Relaxed structures from a DFT study of F on O's site in amorphous In-Ga-Zn oxide (In:Ga:Zn = 5:1:3)

They can include metastable forms and reference structures, such as a clean host or a free molecule. Learned potentials proposed many of the starting structures, and made any amorphous part.

A periodic cell (FGa8In40O95Zn24, charge +1), relaxed in r2SCAN:
168
Lattice="12.9704 0 0 0 12.9704 0 0 0 12.9704" pbc="T T T"
O 5.767 4.297 0.045
O 10.793 7.06 0.026
O 10.38 2.774 0.221
O 0.317 4.532 0.196
In 11.168 4.955 0.492
O 10.558 10.073 0.516
Zn 12.18 11.233 0.451
Zn 4.092 4.383 0.921
O 2.976 6.034 0.979
O 10.972 12.826 0.959
O 7.548 1.654 1.062
In 1.136 2.725 1.097
In 7.489 4.248 1.096
In 4.112 7.811 1.12
O 2.323 0.692 1.153
Zn 4.365 0.778 1.181
O 5.904 8.97 1.251
In 2.851 11.183 1.275
O 2.637 9.161 1.518
Zn 7.509 7.863 1.641
O 4.809 11.856 1.552
Zn 9.394 2.107 1.721
O 0.691 11.265 1.764
In 6.594 10.784 2.006
In 0.608 9.02 2.099
Ga 10.216 9.732 2.222
O 7.389 6.085 2.274
O 10.568 5.383 2.459
O 12.893 1.782 2.638
O 8.444 9.325 2.65
O 8.187 3.423 2.828
O 4.464 4.417 2.829
O 0.73 7.05 2.843
In 11.438 0.213 2.87
O 1.826 3.794 2.876
In 1.403 0.159 3.05
O 4.972 1.41 2.966
Zn 7.026 1.653 3.032
In 2.439 5.841 3.091
O 11.565 8.785 3.053
O 7.059 12.537 3.108
O 4.342 7.137 3.16
O 9.734 1.226 3.444
Zn 5.761 5.737 3.392
O 10.423 11.223 3.355
O 2.955 11.806 3.475
In 11.817 6.551 3.724
In 3.576 2.775 3.757
In 8.861 5.215 3.807
In 4.918 12.414 3.882
O 5.613 10.369 4.041
In 8.754 12.268 4.174
O 0.888 9.698 4.31
O 12.779 12.445 4.295
O 2.053 1.534 4.505
In 0.403 2.971 4.451
O 12.328 4.719 4.701
In 4.845 8.49 4.651
In 8.662 8.8 4.724
O 9.743 6.909 4.805
In 11.94 10.422 4.751
O 6.88 5.076 4.851
O 6.856 7.895 4.916
Zn 2.279 10.94 5.031
O 7.521 1.619 5.159
O 2.233 6.226 5.192
F 9.331 3.913 5.533
In 1.425 8.106 5.519
O 8.078 10.72 5.498
In 9.807 1.858 5.568
O 4.42 3.065 5.644
O 12.494 7.217 5.742
O 3.315 9.425 5.71
O 10.062 12.751 5.697
O 11.946 2.011 5.949
In 6.462 3.303 5.934
O 10.354 9.454 5.877
Zn 6.211 10.743 5.997
O 5.228 12.534 6.001
In 0.008 0.217 6.315
O 1.43 3.594 6.29
In 6.708 6.522 6.478
O 4.709 7.226 6.475
Zn 10.75 7.599 6.513
O 1.928 12.19 6.493
In 0.157 5.269 6.568
Zn 6.87 0.462 6.718
O 12.328 11.194 6.728
Zn 3.231 6.063 6.849
Ga 3.052 3.043 6.876
In 9.686 11.177 6.98
Zn 3.704 12.705 7.392
O 1.565 8.84 7.521
O 6.764 4.694 7.554
O 9.628 1.908 7.745
O 5.79 9.978 7.724
O 6.699 2.091 7.814
In 3.78 9.163 7.843
O 2.978 1.566 7.932
In 1.034 10.842 7.949
O 7.935 12.227 7.867
O 3.571 4.501 7.977
O 11.868 4.533 8.116
O 1.413 6.209 8.058
O 7.798 7.392 8.054
Zn 8.238 3.249 8.215
In 11.597 2.5 8.307
O 0.101 0.949 8.417
O 10.841 7.605 8.376
O 3.001 11.012 8.696
O 10.534 11.884 8.681
Zn 5.224 4.639 8.832
Zn 6.478 8.478 8.909
O 4.95 12.791 8.998
Ga 1.642 1.642 9.188
O 4.676 7.79 9.18
In 0.695 7.9 9.206
Zn 2.079 4.878 9.324
In 6.579 11.359 9.278
In 9.213 0.368 9.404
Zn 5.87 1.447 9.448
O 9.182 4.409 9.359
Zn 7.88 5.897 9.355
Zn 9.417 8.495 9.439
In 11.002 5.825 9.566
O 0.251 10.081 9.74
O 1.126 3.289 9.823
O 7.771 9.623 10.103
O 7.292 0.196 10.343
O 10.613 1.82 10.298
O 4.863 2.929 10.336
O 6.253 5.373 10.251
In 11.546 11.173 10.282
O 9.24 6.833 10.471
O 2.275 8.473 10.492
In 3.703 11.907 10.497
O 12.467 7.073 10.648
O 2.544 0.883 10.694
Ga 3.718 7.365 10.698
O 5.297 10.642 10.818
O 2.875 5.717 10.873
O 10.578 9.373 10.921
O 7.56 2.672 11.345
In 9.485 3.456 11.258
Ga 6.195 3.894 11.299
O 11.313 4.537 11.265
O 9.848 12.283 11.287
Zn 12.944 3.499 11.356
Zn 1.41 9.834 11.526
Ga 3.703 2.129 11.564
O 12.634 12.19 11.734
Ga 11.758 8.231 11.944
O 4.791 7.8 12.113
In 6.248 9.324 12.051
In 9.08 10.462 12.076
O 2.456 11.39 12.123
Zn 1.337 0.16 12.234
In 11.233 0.902 12.19
O 4.911 0.913 12.313
Ga 9.092 6.877 12.269
In 7.053 0.564 12.37
O 0.203 1.822 12.373
Zn 1.887 5.41 12.461
O 8.85 5.086 12.726
O 8.082 8.338 12.741
O 2.912 3.225 12.819
O 0.099 9.172 12.846
O 7.337 11.268 12.963

A periodic cell (FGa8In40O95Zn24, charge +1), relaxed in HSE06:
168
Lattice="12.9704 0 0 0 12.9704 0 0 0 12.9704" pbc="T T T"
O 5.783 4.293 0.05
O 10.809 7.05 0.011
O 10.386 2.773 0.203
O 0.317 4.527 0.194
In 11.172 4.95 0.483
O 10.555 10.097 0.539
Zn 12.185 11.244 0.46
Zn 4.104 4.383 0.929
O 3 6.045 0.992
O 11.021 12.853 0.968
O 7.57 1.529 1.08
In 1.139 2.727 1.094
In 7.492 4.345 1.096
In 4.118 7.829 1.126
O 2.309 0.692 1.167
Zn 4.351 0.759 1.192
O 5.909 8.979 1.244
In 2.831 11.174 1.285
O 2.631 9.157 1.514
Zn 7.525 7.9 1.643
O 4.781 11.838 1.566
Zn 9.368 2.098 1.688
O 0.699 11.241 1.772
In 6.565 10.788 2.003
In 0.606 9.012 2.101
Ga 10.233 9.741 2.24
O 7.4 6.122 2.288
O 10.586 5.382 2.452
O 12.91 1.797 2.644
O 8.466 9.338 2.668
O 8.18 3.437 2.767
O 4.485 4.409 2.834
O 0.72 7.041 2.819
In 11.446 0.244 2.877
O 1.848 3.804 2.866
O 4.958 1.392 2.981
Zn 7.019 1.629 3.015
In 1.413 0.174 3.06
In 2.437 5.855 3.087
O 11.582 8.795 3.054
O 7.044 12.498 3.139
O 4.354 7.149 3.158
O 9.729 1.221 3.435
Zn 5.766 5.741 3.404
O 10.445 11.239 3.359
O 2.946 11.815 3.49
In 11.827 6.545 3.722
In 3.586 2.782 3.755
In 8.878 5.212 3.788
In 4.908 12.4 3.893
O 5.583 10.352 4.05
In 8.763 12.248 4.152
O 0.878 9.685 4.342
O 12.787 12.463 4.285
In 0.417 2.988 4.442
O 2.056 1.556 4.499
O 12.353 4.726 4.7
In 4.848 8.467 4.675
In 8.671 8.798 4.726
O 6.91 5.068 4.842
O 9.749 6.914 4.778
In 11.949 10.447 4.755
O 6.869 7.911 4.945
Zn 2.286 10.918 5.036
O 7.518 1.644 5.153
O 2.251 6.264 5.169
F 9.385 3.901 5.478
In 1.412 8.103 5.55
O 8.084 10.716 5.493
In 9.813 1.848 5.552
O 4.418 3.076 5.64
O 12.498 7.197 5.748
O 3.319 9.402 5.735
O 10.023 12.754 5.69
O 11.953 1.997 5.925
In 6.454 3.302 5.919
O 10.361 9.475 5.868
Zn 6.214 10.741 5.99
O 5.231 12.536 5.996
In 0.044 0.237 6.303
O 1.44 3.619 6.274
In 6.724 6.504 6.467
O 4.736 7.18 6.452
Zn 10.758 7.616 6.501
O 1.929 12.18 6.499
In 0.143 5.258 6.58
Zn 6.876 0.47 6.711
O 12.332 11.238 6.72
Zn 3.237 6.055 6.83
Ga 3.05 3.052 6.871
In 9.668 11.19 6.965
Zn 3.704 12.717 7.392
O 6.777 4.672 7.526
O 1.549 8.855 7.532
O 9.633 1.896 7.73
O 5.768 9.994 7.725
O 6.691 2.092 7.812
O 2.965 1.577 7.922
In 3.761 9.207 7.857
O 7.922 12.222 7.875
O 3.577 4.5 7.975
O 1.406 6.215 8.048
In 1.01 10.848 7.95
O 11.866 4.513 8.122
O 7.754 7.364 8.063
Zn 8.244 3.238 8.202
In 11.579 2.489 8.293
O 0.106 0.987 8.403
O 10.77 7.571 8.361
O 2.967 11.021 8.714
O 10.49 11.825 8.697
Zn 5.248 4.593 8.811
Zn 6.447 8.478 8.885
O 4.937 12.779 9.009
Ga 1.646 1.66 9.193
O 4.631 7.822 9.169
In 0.727 7.9 9.218
Zn 2.099 4.894 9.325
In 6.569 11.355 9.282
In 9.214 0.342 9.412
Zn 5.87 1.43 9.441
O 9.18 4.39 9.366
Zn 7.88 5.882 9.361
Zn 9.389 8.482 9.457
In 10.991 5.82 9.554
O 0.228 10.086 9.729
O 1.158 3.301 9.845
O 7.731 9.609 10.105
O 6.253 5.335 10.242
O 7.298 0.189 10.346
O 10.599 1.799 10.293
In 11.527 11.155 10.294
O 4.874 2.907 10.352
O 9.237 6.815 10.476
O 2.263 8.496 10.51
In 3.693 11.896 10.499
O 12.45 7.088 10.608
O 2.549 0.885 10.692
Ga 3.709 7.395 10.706
O 5.295 10.662 10.83
O 2.848 5.761 10.882
O 10.558 9.369 10.941
In 9.494 3.449 11.258
Ga 6.205 3.873 11.306
O 11.31 4.537 11.255
O 9.851 12.271 11.298
O 7.577 2.668 11.381
Zn 12.946 3.498 11.357
Zn 1.386 9.857 11.531
Ga 3.708 2.118 11.575
O 12.625 12.184 11.723
Ga 11.763 8.223 11.929
In 6.259 9.336 12.044
O 4.785 7.832 12.115
In 9.088 10.467 12.109
O 2.456 11.399 12.131
Zn 1.331 0.162 12.227
In 11.238 0.9 12.186
O 4.918 0.917 12.334
Ga 9.109 6.885 12.266
In 7.045 0.558 12.361
O 0.2 1.822 12.378
Zn 1.891 5.433 12.488
O 8.867 5.098 12.727
O 8.088 8.334 12.739
O 2.926 3.212 12.835
O 0.089 9.162 12.844
O 7.331 11.238 12.965

A periodic cell (FGa8In40O95Zn24, charge -1), relaxed in r2SCAN:
168
Lattice="12.9704 0 0 0 12.9704 0 0 0 12.9704" pbc="T T T"
O 5.791 3.98 0.102
O 10.809 7.087 0.068
O 10.353 2.724 0.177
O 0.313 4.532 0.226
Zn 12.269 11.182 0.427
In 11.161 4.956 0.498
O 10.559 10.088 0.478
O 11.171 12.77 0.946
Zn 4.174 4.339 1.018
O 3.058 5.978 1.05
O 7.468 1.377 1.093
In 1.111 2.734 1.117
O 5.863 9.075 1.148
O 2.275 0.779 1.174
Zn 4.319 0.769 1.157
In 7.447 4.562 1.172
In 4.284 7.686 1.176
In 2.904 11.03 1.28
O 2.705 9.014 1.487
O 4.763 11.868 1.543
Zn 9.225 2.083 1.581
Zn 7.481 7.97 1.647
O 6.625 6.321 1.84
O 0.787 11.181 1.759
In 6.562 10.832 1.943
In 0.692 8.953 2.12
Ga 10.256 9.776 2.194
O 10.597 5.342 2.475
O 12.84 1.817 2.64
O 8.484 9.336 2.615
O 8.172 3.437 2.679
In 11.372 0.265 2.869
O 0.755 6.98 2.866
In 1.384 0.091 2.992
O 4.855 1.391 2.966
Zn 6.951 1.658 3.001
O 1.77 3.801 2.95
O 4.397 4.405 2.959
O 11.619 8.816 3.013
In 2.517 5.845 3.193
O 6.955 12.479 3.151
O 9.588 1.15 3.288
O 4.325 7.154 3.298
O 10.408 11.22 3.383
Zn 5.774 5.718 3.512
O 2.946 11.759 3.504
In 11.806 6.614 3.722
In 3.468 2.721 3.812
In 4.896 12.389 3.913
O 5.563 10.309 4.104
In 8.699 12.275 4.145
In 9.423 4.584 4.195
O 12.761 12.433 4.21
In 0.299 3.026 4.426
O 0.955 9.642 4.353
O 1.884 1.464 4.566
O 7.029 4.877 4.734
In 8.766 8.812 4.684
In 12.015 10.441 4.736
O 12.141 4.731 4.769
O 9.838 6.893 4.822
O 7.033 7.775 4.819
In 4.983 8.408 4.825
O 7.347 1.625 5.046
Zn 2.424 10.8 5.077
O 2.347 6.243 5.324
In 9.78 2.026 5.465
O 8.087 10.685 5.493
O 4.3 3.088 5.68
O 12.528 7.225 5.746
In 1.463 8.092 5.67
O 9.885 12.914 5.677
O 11.983 1.997 5.942
O 3.368 9.265 5.914
O 10.433 9.495 5.877
In 6.34 3.258 5.952
Zn 6.21 10.754 6.028
O 5.216 12.532 6.02
In 0.283 0.353 6.135
O 1.356 3.628 6.273
In 7.301 6.277 6.308
O 5.174 7.022 6.474
Zn 10.763 7.59 6.517
O 2.024 12.129 6.468
F 9.065 4.988 6.645
In 0.104 5.29 6.618
O 12.283 11.422 6.648
Zn 6.925 0.453 6.666
Ga 2.968 3.152 6.938
Zn 3.531 6.145 6.862
In 9.758 11.274 6.917
Zn 3.712 12.767 7.424
O 1.359 9.075 7.545
O 6.623 4.661 7.566
O 9.611 1.959 7.728
O 5.618 9.945 7.724
O 6.773 2.067 7.77
O 7.907 12.169 7.827
O 2.964 1.629 7.937
Zn 8.325 3.455 8.033
O 3.491 4.592 8.04
In 0.851 11.091 8.015
O 1.246 6.34 8.086
O 7.786 7.41 8.092
Zn 5.994 8.035 8.11
In 11.611 2.422 8.243
O 11.855 4.485 8.165
In 3.471 9.412 8.197
O 0.182 0.9 8.377
O 10.886 7.651 8.393
O 10.499 11.932 8.69
Zn 5.183 4.629 8.892
O 2.78 11.27 8.893
O 4.312 7.622 8.969
O 4.966 12.775 8.986
In 0.452 8.023 9.143
Ga 1.643 1.673 9.216
In 6.583 11.237 9.242
Zn 1.944 5.023 9.319
In 9.16 0.426 9.363
Zn 5.925 1.431 9.376
O 9.13 4.466 9.443
Zn 9.309 8.531 9.436
Zn 7.819 5.951 9.455
In 10.962 5.822 9.569
O 0.133 10.15 9.747
O 1.13 3.335 9.818
O 7.264 0.129 10.297
O 10.65 1.815 10.263
O 4.895 2.901 10.324
O 6.226 5.343 10.342
O 2.248 8.635 10.3
O 7.869 9.785 10.264
In 11.447 11.221 10.331
O 9.239 6.883 10.483
In 3.788 12.065 10.626
O 2.525 0.954 10.728
O 12.439 7.083 10.677
Ga 3.581 7.411 10.678
O 5.183 10.534 10.702
O 2.733 5.792 10.907
O 10.579 9.371 10.919
In 9.496 3.427 11.246
O 7.599 2.576 11.314
Zn 12.94 3.523 11.348
Ga 6.251 3.81 11.326
O 11.305 4.554 11.296
O 9.82 12.345 11.323
Zn 1.383 9.941 11.44
Ga 3.709 2.178 11.573
O 12.672 12.195 11.704
In 6.247 9.286 11.939
O 4.731 7.801 12.045
Ga 11.754 8.263 11.958
In 9.043 10.47 12.046
O 4.825 0.8 12.235
In 11.245 0.896 12.187
O 2.471 11.425 12.169
Zn 1.338 0.185 12.266
In 7.031 0.495 12.316
Ga 9.121 6.923 12.283
O 0.2 1.851 12.363
Zn 1.929 5.38 12.559
O 8.859 5.133 12.738
O 8.075 8.35 12.74
O 2.932 3.257 12.848
O 0.133 9.199 12.822
O 7.287 11.274 12.921

A periodic cell (FGa8In40O95Zn24, charge -1), relaxed in HSE06:
168
Lattice="12.9704 0 0 0 12.9704 0 0 0 12.9704" pbc="T T T"
O 5.806 4.011 0.11
O 10.812 7.082 0.062
O 10.351 2.71 0.158
O 0.315 4.526 0.218
Zn 12.251 11.187 0.431
In 11.161 4.956 0.487
O 10.529 10.12 0.491
O 11.194 12.799 0.944
Zn 4.175 4.354 1.007
O 3.067 6.004 1.047
O 7.475 1.315 1.097
In 1.108 2.733 1.115
O 2.263 0.778 1.187
Zn 4.306 0.763 1.168
In 7.464 4.577 1.164
In 4.259 7.734 1.177
O 5.868 9.088 1.157
In 2.874 11.052 1.289
O 2.683 9.041 1.49
Zn 9.218 2.058 1.56
Zn 7.486 7.991 1.646
O 4.739 11.86 1.557
O 0.777 11.181 1.77
O 6.697 6.317 1.881
In 6.548 10.857 1.919
In 0.675 8.957 2.124
Ga 10.26 9.777 2.202
O 10.629 5.314 2.473
O 12.858 1.823 2.65
O 8.168 3.427 2.647
O 8.502 9.333 2.638
In 11.392 0.276 2.863
O 1.78 3.804 2.937
O 0.752 6.99 2.869
In 1.391 0.117 3.014
O 4.849 1.383 2.977
Zn 6.948 1.646 2.996
O 4.385 4.414 2.952
O 11.628 8.823 3.007
In 2.514 5.851 3.172
O 6.956 12.451 3.166
O 9.604 1.132 3.276
O 4.336 7.17 3.278
O 10.429 11.23 3.38
Zn 5.773 5.711 3.496
O 2.94 11.78 3.512
In 11.812 6.597 3.73
In 3.477 2.733 3.804
In 4.895 12.381 3.916
O 5.546 10.305 4.117
In 8.72 12.272 4.122
In 9.421 4.546 4.16
O 12.767 12.449 4.216
In 0.321 3.03 4.431
O 0.933 9.639 4.379
O 1.905 1.49 4.561
O 7.017 4.882 4.738
In 8.778 8.808 4.687
In 12.01 10.459 4.736
O 12.182 4.732 4.771
O 9.859 6.908 4.792
In 4.987 8.402 4.817
O 7.042 7.809 4.895
O 7.331 1.635 5.038
Zn 2.403 10.806 5.069
O 2.369 6.275 5.284
In 9.797 2.031 5.454
O 8.105 10.697 5.475
O 4.299 3.103 5.67
In 1.45 8.083 5.668
O 9.864 12.924 5.675
O 12.535 7.205 5.76
O 11.996 1.989 5.932
In 6.338 3.257 5.937
O 3.366 9.269 5.886
O 10.436 9.518 5.871
Zn 6.229 10.759 6.011
O 5.218 12.535 6.011
In 0.26 0.341 6.161
O 1.366 3.654 6.267
In 7.284 6.268 6.318
O 5.154 7.037 6.48
Zn 10.765 7.6 6.506
O 2.012 12.132 6.48
In 0.08 5.275 6.638
Zn 6.93 0.463 6.659
F 9.049 4.998 6.65
O 12.305 11.417 6.654
Zn 3.542 6.096 6.801
Ga 2.966 3.146 6.925
In 9.729 11.284 6.902
Zn 3.717 12.782 7.411
O 6.608 4.644 7.542
O 1.4 9.032 7.559
O 9.614 1.946 7.723
O 5.642 9.957 7.715
O 6.766 2.071 7.764
O 7.894 12.164 7.831
O 2.952 1.633 7.93
Zn 8.328 3.451 8.023
O 3.501 4.585 8.022
In 0.869 11.032 7.995
O 1.222 6.313 8.1
O 7.748 7.376 8.105
Zn 5.983 8.036 8.118
In 3.52 9.43 8.097
In 11.591 2.422 8.241
O 11.842 4.47 8.176
O 0.169 0.948 8.377
O 10.784 7.614 8.378
O 10.474 11.892 8.683
Zn 5.194 4.583 8.885
O 2.79 11.22 8.877
O 4.3 7.71 9.003
O 4.953 12.766 8.995
Ga 1.641 1.687 9.218
In 0.548 7.998 9.197
Zn 1.98 5.019 9.323
In 6.583 11.244 9.251
In 9.172 0.406 9.361
Zn 5.928 1.417 9.369
Zn 9.288 8.512 9.445
O 9.124 4.449 9.451
Zn 7.815 5.935 9.467
In 10.942 5.826 9.559
O 0.134 10.14 9.728
O 1.162 3.34 9.846
O 7.281 0.14 10.296
O 10.637 1.804 10.26
O 4.902 2.885 10.336
O 6.218 5.318 10.337
O 7.86 9.791 10.277
In 11.448 11.202 10.313
O 2.205 8.606 10.416
O 9.225 6.869 10.499
O 12.407 7.096 10.647
In 3.765 12.033 10.603
O 2.532 0.943 10.718
Ga 3.588 7.437 10.701
O 5.213 10.575 10.736
O 2.752 5.807 10.911
O 10.573 9.377 10.93
In 9.501 3.419 11.245
Zn 12.935 3.52 11.349
Ga 6.247 3.803 11.337
O 11.298 4.555 11.29
O 9.838 12.332 11.307
O 7.604 2.585 11.35
Zn 1.352 9.959 11.477
Ga 3.708 2.163 11.576
O 12.664 12.178 11.69
Ga 11.745 8.258 11.947
In 6.258 9.299 11.947
In 9.044 10.481 12.041
O 4.742 7.829 12.063
In 11.246 0.888 12.174
O 2.471 11.436 12.172
Zn 1.329 0.186 12.256
In 7.017 0.503 12.306
O 4.835 0.817 12.258
Ga 9.122 6.923 12.291
O 0.194 1.845 12.367
Zn 1.937 5.388 12.562
O 8.878 5.134 12.749
O 8.071 8.347 12.74
O 0.1 9.197 12.84
O 2.939 3.245 12.854
O 7.292 11.276 12.919

A periodic cell (Ga8In40O96Zn24), relaxed in r2SCAN:
168
Lattice="12.9704 0 0 0 12.9704 0 0 0 12.9704" pbc="T T T"
O 5.777 4.26 0.018
O 10.804 7.039 0.056
O 10.372 2.777 0.229
O 0.299 4.527 0.236
In 11.137 4.923 0.523
O 10.539 10.11 0.528
Zn 12.181 11.241 0.489
Zn 4.099 4.397 0.901
O 7.542 1.555 1.049
O 2.974 6.043 0.998
O 11.005 12.841 0.996
Zn 4.342 0.723 1.143
In 1.165 2.731 1.112
In 7.49 4.316 1.1
In 4.123 7.809 1.106
O 2.308 0.704 1.16
O 5.904 8.935 1.189
In 2.829 11.135 1.3
O 2.618 9.117 1.528
O 4.776 11.809 1.548
Zn 7.531 7.856 1.639
Zn 9.354 2.083 1.702
O 0.692 11.235 1.794
In 6.567 10.729 1.982
In 0.594 8.996 2.131
O 7.386 6.093 2.25
Ga 10.203 9.799 2.239
O 10.55 5.333 2.517
O 12.916 1.794 2.648
O 8.44 9.331 2.634
O 8.149 3.378 2.782
O 4.463 4.422 2.807
In 11.43 0.238 2.909
O 4.919 1.374 2.921
O 1.848 3.817 2.903
O 0.706 7.018 2.865
Zn 6.961 1.597 2.969
In 1.423 0.159 3.054
In 2.467 5.872 3.141
O 11.539 8.807 3.072
O 7.022 12.452 3.05
O 4.341 7.163 3.178
Zn 5.761 5.763 3.33
O 10.382 11.261 3.404
O 9.75 1.274 3.451
O 2.948 11.778 3.502
In 3.614 2.783 3.784
In 11.791 6.547 3.758
In 4.923 12.385 3.883
In 8.928 5.012 3.954
O 5.562 10.314 4.068
In 8.675 12.381 4.219
O 0.89 9.682 4.349
O 12.8 12.444 4.279
In 0.44 3.004 4.44
O 2.067 1.532 4.52
O 12.312 4.719 4.742
O 6.85 5.013 4.73
In 8.7 8.835 4.703
In 4.872 8.428 4.759
In 11.944 10.45 4.756
O 9.716 6.86 4.888
O 6.925 7.884 4.855
O 7.374 1.37 5.014
Zn 2.328 10.884 5.067
O 2.335 6.307 5.259
O 8.065 10.734 5.496
In 9.912 1.91 5.594
In 1.409 8.124 5.62
O 4.514 3.065 5.651
O 10.037 12.808 5.704
In 6.641 3.215 5.845
O 8.959 3.723 5.77
O 12.49 7.21 5.772
O 3.318 9.352 5.842
O 12.041 2.04 5.932
O 10.37 9.462 5.884
Zn 6.19 10.722 6.004
O 5.168 12.48 6.013
In 0.112 0.277 6.254
O 1.505 3.645 6.255
In 6.98 6.393 6.309
O 4.98 7.122 6.508
Zn 10.74 7.602 6.545
O 1.946 12.161 6.5
In 0.196 5.274 6.592
Zn 6.83 0.407 6.718
O 12.266 11.309 6.712
Ga 3.13 3.106 6.864
Zn 3.355 6.188 6.951
In 9.703 11.212 6.968
Zn 3.703 12.748 7.425
O 6.835 4.68 7.509
O 1.411 9.007 7.563
O 5.66 9.956 7.73
O 9.77 1.834 7.818
O 6.851 2.074 7.754
O 3.012 1.616 7.914
Zn 8.508 3.396 7.882
O 7.915 12.174 7.86
O 3.582 4.54 8.014
O 7.773 7.411 8.038
In 3.549 9.417 8.05
In 0.882 11.013 8.038
O 11.9 4.536 8.13
O 1.424 6.298 8.056
Zn 6.041 8.096 8.29
O 0.175 0.897 8.416
In 11.691 2.49 8.401
O 10.824 7.645 8.412
Zn 5.313 4.568 8.738
O 10.485 11.826 8.737
O 2.84 11.225 8.849
O 4.327 7.707 9.021
O 5.001 12.783 8.994
Ga 1.69 1.658 9.181
In 0.604 7.967 9.208
O 9.229 4.438 9.323
Zn 2.048 4.914 9.311
Zn 7.884 5.893 9.341
In 6.609 11.255 9.278
In 9.218 0.388 9.398
Zn 5.99 1.442 9.375
Zn 9.333 8.529 9.481
In 10.996 5.839 9.571
O 1.071 3.298 9.767
O 0.179 10.126 9.791
O 6.248 5.364 10.213
O 7.31 0.158 10.329
O 10.683 1.827 10.338
O 4.919 2.893 10.311
O 7.882 9.762 10.274
In 11.482 11.186 10.373
O 9.223 6.839 10.472
O 2.225 8.581 10.455
In 3.799 12.026 10.607
O 2.553 0.934 10.704
O 12.472 7.064 10.674
Ga 3.596 7.393 10.693
O 5.227 10.538 10.736
O 2.737 5.766 10.903
O 10.591 9.346 10.967
In 9.498 3.453 11.219
O 7.59 2.656 11.341
Ga 6.237 3.885 11.265
O 11.319 4.547 11.277
O 9.843 12.335 11.345
Zn 12.949 3.509 11.365
Zn 1.369 9.925 11.529
Ga 3.754 2.14 11.554
O 12.648 12.197 11.776
Ga 11.763 8.224 11.975
In 6.276 9.269 11.964
O 4.748 7.791 12.052
In 9.052 10.47 12.068
Zn 1.347 0.183 12.25
O 4.882 0.795 12.246
In 11.247 0.922 12.231
O 2.47 11.428 12.158
Ga 9.112 6.874 12.272
In 7.072 0.495 12.353
O 0.221 1.846 12.383
Zn 1.81 5.482 12.519
O 8.867 5.079 12.71
O 8.084 8.309 12.747
O 2.949 3.204 12.821
O 0.104 9.168 12.873
O 7.29 11.251 12.948
